Relaxed structures from a DFT study of gaseous TiCl2Br2; name: dibromodichlorotitanium

They can include metastable forms and fragments. An ion may have rearranged or come apart. Learned potentials proposed many of the starting structures.

The neutral form of TiCl2Br2 (2 Br, 2 Cl and 1 Ti atoms, singlet), relaxed in ωB97X-D3(BJ):
5
pbc="F F F"
Ti -0.026 -0.028 -0.006
Cl 0.396 -1.991 -0.786
Cl -2.135 0.161 0.388
Br 0.615 1.561 -1.541
Br 1.151 0.296 1.944

The cation of TiCl2Br2 (2 Br, 2 Cl and 1 Ti atoms, charge +1, doublet), relaxed in ωB97X-D3(BJ):
5
pbc="F F F"
Ti -0.085 0.277 -0.063
Cl -1.994 0.734 -0.821
Cl 1.179 1.938 0.201
Br 0.951 -1.635 -1.015
Br -0.05 -1.314 1.698

The anion of TiCl2Br2 (2 Br, 2 Cl and 1 Ti atoms, charge -1, doublet), relaxed in ωB97X-D3(BJ):
5
pbc="F F F"
Ti -0.042 -0.045 -0.011
Cl 0.527 -2.114 -0.746
Cl -2.265 0.239 0.339
Br 0.592 1.641 -1.645
Br 1.187 0.278 2.063
